Relaxed structures: Zn0.1875Cd0.5625Mg0.25Te/CdSe0.5625Te0.4375 on CdTe(001)

Each layer is strained to the substrate's lattice, and an alloy is one quasirandom cell.

Bulk Zn0.1875Cd0.5625Mg0.25Te, strained in its (001) plane (9 Cd, 4 Mg, 16 Te and 3 Zn atoms), relaxed in r2SCAN+rVV10:
32
Lattice="9.232 0 0 0 9.232 0 0 0 12.5591" pbc="T T T"
Cd 0.006 0.023 0.822
Cd 4.601 0.025 0.823
Zn 0.024 4.586 0.835
Cd 4.606 4.59 0.824
Te 7.033 4.599 2.309
Te 6.926 0.003 2.444
Te 2.213 4.51 2.359
Te 2.296 0.107 2.477
Zn 2.266 2.344 3.932
Mg 6.927 2.348 3.943
Cd 2.274 6.887 3.928
Mg 6.956 6.87 3.906
Te 4.515 2.361 5.385
Te 0.072 2.41 5.464
Te 4.648 6.899 5.465
Te 9.202 6.818 5.558
Cd 0.007 0.024 7.017
Cd 4.609 0.036 7.023
Zn 0.025 4.59 7.014
Mg 4.612 4.614 7.038
Te 2.225 4.618 8.508
Te 7.023 4.582 8.499
Te 6.935 0.029 8.657
Te 2.297 9.227 8.653
Cd 2.263 2.356 10.202
Mg 6.969 2.361 10.185
Cd 2.264 6.872 10.213
Cd 6.976 6.869 10.195
Te 4.645 2.316 11.721
Te 4.616 6.915 11.781
Te 9.206 2.417 11.852
Te 0.01 6.812 11.913

A superlattice of the two layers (37 Cd, 6 Mg, 15 Se, 33 Te and 5 Zn atoms), relaxed in r2SCAN:
96
Lattice="9.232 0 0 0 9.232 0 0 0 36.6666" pbc="T T T"
Cd 0.018 0.031 0.72
Cd 4.606 0.108 0.804
Cd 4.584 4.521 0.814
Zn 0.033 4.584 0.757
Te 7.045 4.597 2.25
Te 2.192 4.502 2.336
Te 6.959 0.019 2.376
Te 2.28 0.122 2.427
Mg 6.961 6.882 3.847
Zn 2.259 2.344 3.915
Mg 6.968 2.35 3.893
Cd 2.275 6.897 3.883
Te 4.539 2.351 5.336
Te 4.658 6.894 5.42
Te 0.075 2.406 5.458
Te 9.197 6.816 5.521
Cd 0.008 0.012 7.005
Cd 4.616 0.03 6.994
Zn 0.024 4.593 7.006
Mg 4.616 4.602 6.997
Te 2.236 4.615 8.49
Te 7.015 4.568 8.486
Te 6.935 0.022 8.649
Te 2.306 9.225 8.641
Mg 6.975 2.349 10.183
Cd 2.265 2.356 10.203
Cd 2.266 6.867 10.21
Cd 6.98 6.856 10.187
Te 4.655 2.326 11.724
Te 4.622 6.903 11.778
Te 9.203 2.415 11.866
Te 0.01 6.807 11.922
Cd 0.007 0.018 13.411
Cd 4.606 0.02 13.367
Zn 0.018 4.586 13.423
Cd 4.631 4.594 13.41
Te 2.223 4.509 14.936
Te 7.038 4.612 14.938
Te 2.32 0.097 15.048
Te 6.908 9.225 15.022
Zn 2.296 2.343 16.505
Mg 6.917 2.325 16.536
Cd 2.287 6.876 16.52
Mg 6.937 6.897 16.545
Te 0.085 2.332 17.998
Te 4.511 2.353 18.005
Te 4.628 6.884 18.113
Te 9.212 6.898 18.147
Cd 4.505 0.032 19.646
Cd 0.097 0.055 19.659
Cd 0.002 4.559 19.745
Cd 4.6 4.586 19.775
Se 2.297 0.024 21.167
Te 6.921 0.04 21.165
Se 2.286 4.592 21.163
Se 6.931 4.576 21.177
Cd 2.224 6.918 22.511
Cd 2.296 2.315 22.592
Cd 7.002 6.836 22.627
Cd 6.921 2.395 22.74
Se 0.046 2.324 24.058
Se 4.556 2.327 24.055
Se 0.042 6.911 24.057
Te 4.567 6.911 24.091
Cd 0.09 0.006 25.446
Cd 0.1 4.613 25.474
Cd 4.505 0.115 25.56
Cd 4.494 4.507 25.593
Se 2.262 0.037 27.028
Te 6.95 0.041 27.011
Se 2.261 4.583 27.049
Te 6.948 4.58 27.029
Cd 2.301 6.925 28.395
Cd 2.214 2.311 28.507
Cd 6.916 6.935 28.589
Cd 7.024 2.303 28.704
Se 0.062 2.324 30.113
Te 4.561 2.307 30.132
Te 0.055 6.918 30.116
Te 4.55 6.927 30.131
Cd 0.115 0.106 31.599
Cd 0.027 4.521 31.651
Cd 4.497 0.002 31.771
Cd 4.592 4.615 31.769
Se 2.267 4.588 33.136
Se 6.964 4.593 33.087
Se 2.24 0.032 33.222
Te 6.986 0.02 33.167
Cd 2.158 6.889 34.525
Cd 2.269 2.348 34.616
Cd 7.083 6.799 34.605
Cd 6.965 2.429 34.661
Se 4.605 2.324 35.965
Te 4.592 6.919 35.983
Se 0.015 2.451 36.09
Se 0.036 6.786 36.15
